Relaxed structures from a DFT study of these cases:
- Al on In's site with added H near the interface of amorphous Al2O3 on amorphous In3GaZn2O8
- Al on In's site near the interface of amorphous Al2O3 on amorphous In3GaZn2O8

They can include metastable forms and reference structures, such as a clean host or a free molecule. Learned potentials proposed many of the starting structures, and made any amorphous part.

A periodic cell (Al52Ga10HIn30O158Zn20, charge -1), relaxed in HSE06:
271
Lattice="11 0 0 0 11 0 0 0 26.1985" pbc="T T T"
O 7.533 9.461 0.246
O 0.316 10.063 0.202
In 8.216 3.518 0.39
O 5.493 7.174 0.585
In 2.545 3.715 0.667
Zn 6.933 0.236 0.79
Zn 3.592 0.309 0.77
O 9.208 5.183 0.955
Ga 5.698 5.287 1.028
O 5.962 3.181 1.132
In 3.431 7.458 1.102
O 1.286 7.715 1.127
In 9.373 9.085 1.101
O 3.83 5.207 1.401
In 0.067 6.008 1.406
Zn 0.025 2.303 1.632
O 9.146 2.218 1.667
O 3.243 9.654 1.756
O 3.269 1.994 1.915
Zn 1.299 9.706 1.982
O 1.016 3.881 2.252
O 5.86 0.119 2.396
O 9.465 7.46 2.391
O 0.838 0.711 2.629
O 8.862 10.475 2.609
O 6.487 5.671 2.721
Zn 8.424 5.723 2.668
In 5.329 2.098 2.771
O 3.892 7.243 3.151
Zn 4.114 5.157 3.407
Ga 2.333 1.486 3.489
Zn 8.85 2.675 3.505
O 0.575 6.444 3.557
In 4.23 9.411 3.598
Ga 10.294 10.992 3.641
O 0.235 9.358 3.683
O 7.137 1.934 3.938
O 9.366 4.483 3.922
Ga 10.21 7.648 4.13
O 4.714 3.487 4.17
O 6.127 8.922 4.158
In 7.251 10.685 4.159
O 3.572 0.34 4.277
In 0.621 4.371 4.265
Zn 2.297 7.061 4.324
O 10.024 1.495 4.613
In 6.406 6.903 4.572
O 2.65 5.226 4.809
O 1.772 2.53 4.891
O 8.513 7.142 4.966
O 2.933 8.671 5.237
Zn 1.143 9.36 5.468
In 6.315 2.865 5.609
O 6.802 4.987 5.642
O 8.907 10.181 5.557
O 10.853 7.93 5.939
O 6.365 0.448 5.994
In 8.905 4.987 5.975
Zn 4.344 0.492 6.052
In 3.142 3.841 6.174
O 10.988 4.792 6.152
O 5.177 6.978 6.278
In 9.199 1.071 6.513
Zn 1.164 1.577 6.58
O 4.547 2.373 6.609
O 8.104 2.948 6.74
In 8.904 8.393 6.836
O 1.08 10.639 6.857
In 3.883 8.262 7.161
Zn 5.844 5.482 7.299
Zn 0.31 6.355 7.294
O 10.619 2.051 7.576
O 9.215 6.391 7.593
O 4.308 10.298 7.618
O 2.163 2.825 7.722
O 1.836 7.832 7.906
O 7.21 8.77 7.993
In 6.442 10.767 8.028
O 4.166 4.714 8.07
Ga 0.945 9.489 8.264
O 8.375 0.558 8.394
H 0.633 5.289 8.635
In 4.023 2.567 8.709
In 7.783 2.786 8.848
O 10.194 9.137 8.818
O 5.969 1.726 8.918
O 6.784 4.837 8.91
In 0.394 3.37 8.974
Zn 8.586 5.625 9.244
O 4.397 8.048 9.261
O 9.363 3.889 9.732
Zn 2.253 7.473 9.815
In 6.569 8.177 9.896
O 1.799 9.777 9.866
In 3.93 10.118 9.886
O 3.316 1.104 10.002
In 4.836 5.222 10.04
In 9.326 0.146 10.178
O 6.052 10.199 10.197
O 10.819 1.509 10.396
O 1.854 3.737 10.443
O 8.517 7.217 10.429
Ga 10.16 8.091 10.392
Zn 1.486 0.635 10.583
O 4.659 3.28 10.733
O 0.569 7.036 10.808
Zn 5.978 1.667 10.935
O 7.97 1.681 10.897
O 3.224 6.312 11.05
O 6.024 6.519 11.151
O 9.826 9.564 11.545
Ga 3.027 2.802 11.589
In 9.317 2.96 11.794
In 1.443 5.322 11.866
O 3.727 9.533 12.028
Zn 7.885 6.384 12.158
O 2.128 1.341 12.32
In 4.484 7.49 12.283
O 10.848 4.058 12.471
O 5.348 1.237 12.706
O 8.018 4.536 12.658
O 6.222 8.567 12.724
Zn 5.518 10.35 12.782
O 2.926 4.13 12.872
O 10.053 1.441 13.334
Ga 9.921 8.986 13.312
O 8.695 7.598 13.519
Ga 0.874 1.462 13.609
In 2.456 9.452 13.652
O 0.614 8.405 13.791
O 3.416 7.535 14.011
O 0.914 5.673 14.071
Ga 5.915 2.035 14.227
Al 10.971 4.229 14.197
O 5.697 3.883 14.27
Al 7.531 4.196 14.307
Zn 3.87 4.487 14.392
O 7.711 2.411 14.525
In 7.127 8.532 14.591
O 1.361 10.966 14.573
O 6.359 10.475 14.691
O 0.958 2.89 14.765
O 9.418 9.947 14.837
Al 0.748 7.101 14.983
In 9.172 1.093 15.221
O 9.493 4.463 15.165
O 7.3 5.678 15.391
O 3.068 9.386 15.734
O 4.054 5.777 15.92
O 10.204 7.263 15.894
Al 3.642 7.64 15.852
O 5.629 7.681 15.947
O 5.256 1.577 15.954
Al 8.975 5.978 16
O 1.93 6.9 16.246
Al 6.164 0.074 16.308
O 3.02 3.537 16.309
Al 9.763 8.975 16.311
Al 1.829 10.534 16.266
Al 5.773 5.858 16.403
Al 1.24 2.651 16.524
O 8.076 8.479 16.629
O 10.406 2.066 16.714
Al 2.384 5.205 16.706
O 7.845 0.409 16.803
O 2.068 1.148 16.891
O 0.288 9.735 16.94
Al 4.547 2.877 16.97
O 0.662 4.333 17.053
O 5.731 4.194 17.245
Al 9.783 3.616 17.345
O 5.499 9.857 17.401
Al 6.532 8.284 17.491
O 8.895 5.199 17.595
O 8.046 2.914 17.814
O 3.856 7.763 17.875
O 6.614 6.424 17.972
Al 7.263 4.476 18.123
O 2.586 10.274 18.23
Al 7.916 1.262 18.34
Al 4.08 9.418 18.336
O 4.202 2.05 18.466
O 2.541 5.323 18.462
Al 2.541 1.152 18.716
Al 0.827 9.646 18.675
O 1.431 2.595 18.805
Al 2.691 6.986 18.947
Al 1.083 4.397 19.068
O 6.465 0.646 19.162
O 10.203 3.525 19.163
O 1.313 8.028 19.168
O 6.798 8.566 19.248
O 10.14 9.125 19.274
O 9.317 0.92 19.369
O 0.03 5.791 19.447
Al 10.878 1.883 19.519
O 0.769 0.233 19.559
Al 7.19 6.837 19.697
O 7.472 4.774 19.878
Al 9.419 5.072 19.92
Al 10.643 7.471 19.908
Al 5.065 1.58 19.972
O 8.903 6.841 20.028
O 4.506 9.4 20.134
Al 6.353 10.031 20.277
Al 9.461 10.389 20.256
O 3.332 0.919 20.405
O 3.403 6.816 20.553
O 1.802 4.347 20.907
O 5.904 6.429 20.875
O 5.887 2.874 20.973
O 7.948 10.24 21.053
O 0.416 1.933 21.266
Al 6.11 4.674 21.321
Al 4.795 7.806 21.295
O 5.548 0.406 21.376
Al 0.924 0.221 21.463
O 2.049 9.856 21.546
Al 3.765 10.518 21.471
O 9.81 4.666 21.611
Al 2.908 5.53 21.642
O 0.118 7.465 21.623
O 10.382 10.435 21.736
O 6.13 8.831 21.956
Al 1.33 3.131 22.088
O 4.323 4.602 22.21
Al 6.479 1.716 22.305
Al 1.665 8.185 22.388
Al 0.069 5.784 22.509
O 3.585 8.298 22.582
Al 7.515 9.612 22.64
O 8.136 2.324 22.686
O 7.147 4.881 22.832
O 1.844 6.331 22.799
O 2.718 2.442 23.008
Al 8.799 4.144 22.973
O 0.589 4.07 23.339
O 3.948 10.944 23.276
O 0.986 0.443 23.424
Al 10.398 10.007 23.424
O 6.986 0.106 23.547
Al 4.101 3.421 23.515
O 8.925 8.917 23.456
O 5.542 2.406 23.682
O 9.749 5.91 23.734
Al 2.618 0.88 23.873
O 0.699 8.83 23.855
O 4.951 6.453 24.064
Al 6.493 5.776 24.233
Al 4.088 7.918 24.213
Al 8.528 1.545 24.251
Al 5.374 10.814 24.327
Al 9.182 7.397 24.407
O 9.795 0.334 24.547
O 9.314 3.367 24.593
O 7.49 7.13 24.834
O 5.334 9.113 24.803
Al 0.046 3.82 24.977
Al 0.504 0.584 25.342
O 3.959 3.38 25.297
O 2.762 8.053 25.343
O 2.322 0.595 25.543
O 7.42 1.798 25.624
Al 5.639 2.576 25.585
O 6.538 4.627 25.576
Al 0.961 8.419 25.621
O 5.15 0.759 25.812
O 10.2 7.792 25.778
Al 6.486 8.223 25.819
O 0.423 2.296 25.855
O 0.987 4.917 25.984

A periodic cell (Al52Ga10HIn30O158Zn20, charge -1), relaxed in HSE06:
271
Lattice="11 0 0 0 11 0 0 0 26.1985" pbc="T T T"
O 0.328 10.067 0.21
O 7.547 9.461 0.251
In 8.227 3.518 0.391
O 5.502 7.176 0.583
In 2.559 3.712 0.669
Zn 6.94 0.24 0.773
Zn 3.596 0.308 0.764
O 9.234 5.178 0.948
Ga 5.712 5.29 1.031
O 5.976 3.181 1.127
In 3.44 7.455 1.104
O 1.295 7.716 1.132
In 9.387 9.085 1.108
O 3.844 5.203 1.404
In 0.091 6.001 1.411
Zn 0.039 2.284 1.644
O 9.157 2.218 1.666
O 3.255 9.653 1.755
O 3.278 1.992 1.911
Zn 1.309 9.71 1.999
O 1.027 3.874 2.256
O 5.883 0.12 2.387
O 9.491 7.455 2.397
O 8.896 10.468 2.627
O 0.853 0.702 2.659
O 6.52 5.679 2.714
Zn 8.454 5.716 2.66
In 5.343 2.095 2.766
O 3.914 7.233 3.148
Zn 4.124 5.154 3.417
Ga 2.353 1.489 3.497
Zn 8.869 2.67 3.505
O 0.602 6.437 3.57
In 4.255 9.414 3.588
O 0.269 9.343 3.717
Ga 10.31 10.965 3.698
O 7.154 1.935 3.94
O 9.389 4.482 3.925
Ga 10.24 7.648 4.135
O 6.155 8.927 4.146
In 7.271 10.691 4.147
O 4.739 3.489 4.157
O 3.618 0.358 4.264
In 0.637 4.366 4.27
Zn 2.33 7.069 4.335
O 10.043 1.502 4.627
In 6.449 6.909 4.559
O 2.662 5.231 4.833
O 1.795 2.538 4.9
O 8.551 7.149 4.987
O 2.989 8.684 5.226
Zn 1.201 9.34 5.518
O 8.951 10.177 5.537
In 6.315 2.868 5.607
O 6.823 4.985 5.633
Zn 4.37 0.5 6.044
O 6.403 0.459 6.001
In 8.915 4.964 5.979
O 10.899 7.905 5.955
In 3.125 3.87 6.231
O 10.995 4.731 6.175
O 5.245 6.997 6.277
In 9.181 1.066 6.508
Zn 1.16 1.593 6.559
O 4.533 2.382 6.603
O 8.109 2.95 6.744
In 8.949 8.402 6.858
O 1.083 10.665 6.857
Zn 0.308 6.348 7.21
In 3.984 8.297 7.173
Zn 5.88 5.49 7.294
O 10.613 2.027 7.576
O 9.262 6.374 7.601
O 4.342 10.334 7.626
O 2.148 2.824 7.771
O 1.991 8.012 7.886
O 4.191 4.72 8.05
O 7.285 8.818 8.032
In 6.457 10.784 8.047
Ga 1.006 9.556 8.313
O 8.399 0.57 8.409
H 1.117 5.612 8.492
In 4.044 2.544 8.708
O 10.239 9.125 8.813
O 6.004 1.757 8.893
In 7.816 2.806 8.859
O 6.825 4.839 8.908
In 0.391 3.152 9.091
Zn 8.613 5.641 9.258
O 4.581 8.062 9.258
Zn 1.975 6.859 9.469
O 9.439 3.906 9.729
In 6.607 8.23 9.949
O 1.762 9.885 9.926
In 3.891 10.05 9.881
O 3.381 1.096 10.03
In 4.871 5.233 10.02
In 9.336 0.146 10.189
O 6.046 10.276 10.234
O 10.846 1.489 10.442
O 8.503 7.231 10.439
Ga 10.157 8.101 10.391
O 1.806 3.784 10.457
Zn 1.548 0.646 10.67
O 4.656 3.297 10.708
O 0.476 6.942 10.799
Zn 5.965 1.556 10.889
O 7.989 1.705 10.888
O 3.173 6.299 10.919
O 6.019 6.493 11.188
O 9.815 9.565 11.549
Ga 3.045 2.867 11.584
In 9.293 2.965 11.855
In 1.412 5.347 11.933
O 3.709 9.548 12.027
Zn 7.85 6.389 12.17
In 4.416 7.492 12.185
O 2.16 1.425 12.356
O 10.848 4.027 12.527
O 5.362 1.238 12.695
O 8.034 4.549 12.701
O 6.186 8.563 12.687
Zn 5.496 10.349 12.758
O 2.95 4.204 12.857
Ga 9.905 8.988 13.319
O 10.064 1.438 13.351
O 8.671 7.607 13.522
Ga 0.887 1.481 13.63
In 2.441 9.426 13.64
O 0.596 8.389 13.785
O 3.414 7.511 13.97
O 0.888 5.673 14.094
Ga 5.923 2.013 14.223
O 5.688 3.863 14.282
Al 7.498 4.189 14.328
Al 10.966 4.216 14.254
Zn 3.878 4.498 14.401
O 7.72 2.407 14.52
In 7.085 8.525 14.565
O 1.366 10.958 14.556
O 6.352 10.473 14.684
O 0.974 2.89 14.802
O 9.422 9.954 14.842
Al 0.734 7.106 15
In 9.185 1.092 15.237
O 9.512 4.442 15.264
O 7.3 5.663 15.411
O 3.067 9.37 15.71
Al 3.643 7.631 15.825
O 4.055 5.777 15.921
O 10.197 7.265 15.908
O 5.624 7.676 15.938
O 5.268 1.573 15.955
Al 8.961 5.992 16.04
O 1.936 6.9 16.239
Al 6.17 0.068 16.306
O 3.03 3.539 16.319
Al 9.752 8.979 16.314
Al 1.835 10.525 16.25
Al 5.767 5.858 16.42
Al 1.256 2.649 16.567
O 8.068 8.466 16.616
O 10.416 2.061 16.736
Al 2.388 5.206 16.71
O 7.851 0.403 16.803
O 2.087 1.134 16.878
O 0.292 9.732 16.928
Al 4.554 2.871 16.971
O 0.672 4.348 17.052
Al 9.784 3.637 17.31
O 5.729 4.194 17.257
O 5.501 9.852 17.395
Al 6.53 8.283 17.488
O 8.892 5.218 17.636
O 8.048 2.919 17.798
O 3.863 7.758 17.872
O 6.606 6.43 17.977
Al 7.261 4.471 18.134
O 2.594 10.262 18.22
Al 7.92 1.268 18.335
Al 4.086 9.411 18.338
O 4.206 2.041 18.464
O 2.545 5.327 18.464
Al 2.546 1.138 18.709
Al 0.832 9.645 18.663
O 1.438 2.596 18.764
Al 2.696 6.99 18.948
O 10.213 3.532 19.145
Al 1.081 4.403 19.062
O 6.47 0.649 19.158
O 1.317 8.031 19.165
O 6.803 8.572 19.245
O 10.143 9.13 19.264
O 9.321 0.923 19.362
O 0.035 5.8 19.447
O 0.782 0.238 19.537
Al 10.881 1.887 19.491
Al 7.191 6.843 19.7
O 7.47 4.774 19.884
Al 9.422 5.078 19.903
Al 10.646 7.477 19.907
Al 5.068 1.58 19.971
O 8.905 6.848 20.029
O 4.511 9.4 20.134
Al 9.463 10.393 20.25
Al 6.358 10.033 20.276
O 3.331 0.918 20.403
O 3.407 6.82 20.554
O 1.808 4.343 20.897
O 5.907 6.433 20.877
O 5.89 2.874 20.972
O 7.953 10.243 21.051
O 0.429 1.937 21.24
Al 6.114 4.675 21.323
Al 4.798 7.807 21.299
Al 0.935 0.226 21.445
O 5.551 0.407 21.371
O 2.053 9.856 21.538
Al 3.769 10.518 21.468
O 9.814 4.671 21.599
Al 2.911 5.528 21.636
O 0.12 7.474 21.622
O 10.391 10.441 21.724
O 6.136 8.834 21.955
Al 1.332 3.131 22.082
O 4.327 4.604 22.207
Al 6.487 1.716 22.304
Al 1.67 8.187 22.386
Al 0.07 5.788 22.5
O 3.589 8.301 22.585
Al 7.522 9.614 22.639
O 8.145 2.327 22.683
O 7.153 4.882 22.832
O 1.844 6.329 22.791
O 2.722 2.447 23.004
Al 8.808 4.151 22.968
O 0.588 4.067 23.333
O 3.952 10.946 23.272
O 0.99 0.45 23.411
Al 10.411 10.015 23.413
O 6.988 0.108 23.541
Al 4.108 3.423 23.512
O 8.936 8.923 23.45
O 5.549 2.408 23.679
O 9.752 5.915 23.727
Al 2.621 0.883 23.865
O 0.71 8.838 23.855
O 4.961 6.456 24.061
Al 8.544 1.556 24.248
Al 6.503 5.78 24.234
Al 4.096 7.92 24.215
Al 5.378 10.816 24.323
Al 9.192 7.404 24.404
O 9.805 0.337 24.543
O 9.324 3.369 24.59
O 7.5 7.137 24.831
O 5.341 9.117 24.805
Al 0.058 3.817 24.977
Al 0.51 0.584 25.343
O 3.97 3.382 25.295
O 2.769 8.052 25.346
O 2.328 0.593 25.534
O 7.43 1.8 25.618
Al 5.649 2.579 25.581
O 6.552 4.633 25.578
Al 0.969 8.424 25.624
O 5.157 0.762 25.808
O 10.209 7.798 25.775
Al 6.496 8.227 25.82
O 0.428 2.293 25.86
O 1.005 4.912 25.982

A periodic cell (Al52Ga10HIn30O158Zn20, net moment 1 μB), relaxed in HSE06:
271
Lattice="11 0 0 0 11 0 0 0 26.1985" pbc="T T T"
O 0.324 10.07 0.206
O 7.533 9.476 0.253
In 8.235 3.535 0.385
O 5.519 7.188 0.618
In 2.57 3.749 0.652
Zn 6.917 0.239 0.807
Zn 3.596 0.335 0.775
O 9.232 5.179 1.022
Ga 5.722 5.298 1.045
O 5.969 3.203 1.138
In 3.457 7.476 1.117
In 9.382 9.115 1.083
O 1.306 7.726 1.151
O 3.849 5.23 1.422
In 0.084 6.03 1.385
Zn 0.046 2.358 1.608
O 9.171 2.276 1.702
O 3.263 9.671 1.759
O 3.287 2.026 1.92
Zn 1.321 9.729 1.97
O 1.045 3.93 2.243
O 5.853 0.146 2.432
O 9.457 7.498 2.398
O 0.856 0.763 2.6
O 8.862 10.512 2.589
O 6.521 5.666 2.743
Zn 8.453 5.747 2.707
In 5.339 2.14 2.778
O 3.917 7.261 3.184
Zn 4.097 5.174 3.427
Ga 2.342 1.529 3.483
Zn 8.868 2.733 3.527
Ga 10.311 0.062 3.569
O 0.566 6.468 3.606
In 4.246 9.458 3.599
O 0.241 9.416 3.665
O 7.153 1.988 3.94
O 9.452 4.519 4.043
Ga 10.207 7.715 4.098
O 4.684 3.504 4.199
In 0.664 4.401 4.248
O 6.133 8.957 4.193
In 7.266 10.72 4.154
O 3.523 0.353 4.31
Zn 2.308 7.103 4.328
O 10.058 1.53 4.597
In 6.369 6.926 4.553
O 1.776 2.578 4.898
O 2.618 5.259 4.859
O 8.514 7.141 4.997
O 2.91 8.718 5.253
Zn 1.147 9.474 5.439
In 6.309 2.874 5.619
O 6.762 5.005 5.642
O 8.9 10.232 5.571
O 10.844 8.018 5.891
O 6.373 0.493 5.991
In 8.826 5.063 6
Zn 4.357 0.493 6.054
In 3.176 3.858 6.203
O 0.108 4.756 6.316
O 5.15 6.966 6.27
In 9.238 1.137 6.486
Zn 1.236 1.573 6.57
O 4.547 2.368 6.633
O 8.107 2.999 6.739
H 10.965 3.833 6.754
In 8.905 8.445 6.812
O 0.979 10.682 6.909
In 3.88 8.268 7.141
Zn 0.333 6.573 7.171
O 10.654 2.454 7.305
Zn 5.835 5.499 7.318
O 9.36 6.37 7.615
O 4.333 10.295 7.618
O 2.17 2.798 7.779
O 1.768 7.758 7.887
O 7.216 8.764 7.947
In 6.5 10.78 7.999
O 4.175 4.701 8.087
Ga 0.916 9.472 8.28
O 8.453 0.628 8.374
In 4.043 2.527 8.724
O 10.174 9.094 8.807
O 5.996 1.709 8.943
In 7.789 2.805 8.851
O 6.839 4.841 8.907
In 0.396 2.969 9.187
O 4.402 8.016 9.228
Zn 8.659 5.579 9.266
O 9.451 3.817 9.76
Zn 2.271 7.512 9.845
In 6.579 8.129 9.837
O 1.878 9.617 9.847
In 4.022 10.087 9.864
O 3.349 1.048 10.024
O 10.961 1.151 10.121
In 4.809 5.228 10.052
In 9.242 0.074 10.226
O 6.143 10.166 10.161
O 1.821 3.76 10.427
O 8.504 7.178 10.416
Ga 10.146 8.044 10.378
O 0.518 6.894 10.649
Zn 1.598 0.397 10.693
O 4.629 3.274 10.729
Zn 5.967 1.648 10.947
O 7.987 1.676 10.915
O 3.2 6.321 11.074
O 6.001 6.525 11.147
O 9.851 9.51 11.548
Ga 3.004 2.807 11.592
In 9.153 3.01 11.945
In 1.409 5.325 11.877
O 3.731 9.546 12.032
Zn 7.825 6.447 12.176
O 2.08 1.358 12.309
In 4.481 7.492 12.304
O 10.828 3.99 12.461
O 5.346 1.232 12.713
O 7.926 4.583 12.664
O 6.217 8.554 12.761
Zn 5.511 10.341 12.836
O 2.899 4.127 12.871
O 10.023 1.41 13.307
Ga 9.913 8.975 13.333
O 8.683 7.596 13.539
Ga 0.841 1.459 13.621
In 2.461 9.446 13.673
O 0.616 8.395 13.769
O 0.869 5.684 14.024
O 3.406 7.531 14.023
Ga 5.906 2.04 14.236
Al 10.95 4.227 14.188
O 5.675 3.883 14.296
Al 7.502 4.227 14.335
Zn 3.845 4.482 14.405
O 7.717 2.425 14.464
In 7.118 8.528 14.627
O 1.357 10.969 14.574
O 6.357 10.481 14.709
O 0.935 2.892 14.765
O 9.419 9.949 14.85
Al 0.735 7.098 14.973
O 9.446 4.494 15.091
In 9.149 1.091 15.226
O 7.274 5.702 15.406
O 3.058 9.387 15.742
O 4.043 5.779 15.933
O 10.196 7.268 15.888
Al 3.63 7.639 15.87
O 5.256 1.586 15.961
Al 8.965 5.982 15.989
O 5.615 7.69 15.973
O 1.913 6.886 16.232
Al 6.152 0.08 16.328
O 3.008 3.54 16.306
Al 9.76 8.976 16.33
Al 1.821 10.538 16.278
Al 5.756 5.869 16.43
Al 1.222 2.656 16.529
O 8.071 8.489 16.646
O 10.382 2.079 16.702
Al 2.373 5.205 16.72
O 7.834 0.425 16.809
O 2.051 1.154 16.895
O 0.285 9.737 16.948
Al 4.539 2.886 16.978
O 0.644 4.334 17.052
O 5.726 4.2 17.259
Al 9.774 3.606 17.395
O 5.492 9.86 17.417
Al 6.528 8.29 17.513
O 8.89 5.191 17.574
O 8.037 2.917 17.837
O 3.837 7.767 17.881
O 6.612 6.429 17.991
Al 7.26 4.484 18.136
O 2.582 10.28 18.233
Al 7.911 1.262 18.358
Al 4.073 9.421 18.354
O 4.194 2.053 18.47
O 2.531 5.326 18.471
Al 2.534 1.155 18.724
Al 0.825 9.648 18.686
O 1.42 2.599 18.811
Al 2.687 6.987 18.965
Al 1.084 4.399 19.093
O 6.459 0.647 19.172
O 10.196 3.525 19.191
O 1.31 8.03 19.178
O 6.799 8.572 19.266
O 10.138 9.127 19.281
O 9.319 0.92 19.376
Al 10.877 1.882 19.544
O 0.025 5.789 19.461
O 0.772 0.236 19.57
Al 7.192 6.844 19.714
O 7.479 4.782 19.889
Al 10.644 7.474 19.921
Al 5.06 1.586 19.979
Al 9.417 5.077 19.953
O 8.905 6.846 20.043
O 4.506 9.404 20.147
Al 6.354 10.036 20.295
Al 9.462 10.389 20.268
O 3.332 0.922 20.413
O 3.408 6.818 20.563
O 1.814 4.346 20.912
O 5.908 6.436 20.892
O 5.887 2.882 20.977
O 7.95 10.248 21.068
O 0.424 1.933 21.282
Al 6.111 4.681 21.334
Al 4.798 7.812 21.307
O 5.55 0.415 21.389
Al 0.931 0.22 21.473
Al 3.769 10.524 21.483
O 9.811 4.67 21.634
O 0.123 7.466 21.635
O 2.056 9.857 21.558
Al 2.915 5.533 21.654
O 10.387 10.436 21.744
O 6.133 8.841 21.971
Al 1.345 3.13 22.096
O 4.331 4.611 22.223
Al 6.482 1.727 22.306
Al 1.671 8.185 22.398
Al 0.076 5.787 22.526
O 3.59 8.296 22.595
O 8.14 2.324 22.697
Al 7.525 9.613 22.654
O 7.152 4.883 22.843
O 1.85 6.333 22.81
O 2.731 2.443 23.018
Al 8.796 4.133 22.985
O 0.602 4.073 23.338
O 3.955 10.945 23.289
O 0.992 0.443 23.435
Al 10.408 10.01 23.432
Al 4.114 3.425 23.52
O 8.936 8.92 23.469
O 7.004 0.112 23.567
O 5.553 2.408 23.692
O 9.77 5.913 23.761
Al 2.625 0.882 23.882
O 0.707 8.83 23.867
O 4.964 6.46 24.096
Al 6.509 5.785 24.244
Al 4.096 7.923 24.224
Al 8.51 1.519 24.257
Al 5.383 10.82 24.339
Al 9.199 7.402 24.419
O 9.799 0.333 24.558
O 9.316 3.377 24.605
O 7.507 7.138 24.847
O 5.341 9.119 24.816
Al 0.051 3.832 24.969
Al 0.508 0.596 25.343
O 3.981 3.397 25.302
O 2.774 8.059 25.361
O 2.326 0.609 25.553
O 7.43 1.803 25.647
Al 5.654 2.585 25.594
O 6.566 4.641 25.591
Al 0.978 8.424 25.63
O 5.16 0.768 25.825
O 0.426 2.31 25.848
O 10.218 7.785 25.798
Al 6.496 8.228 25.826
O 0.997 4.93 25.973
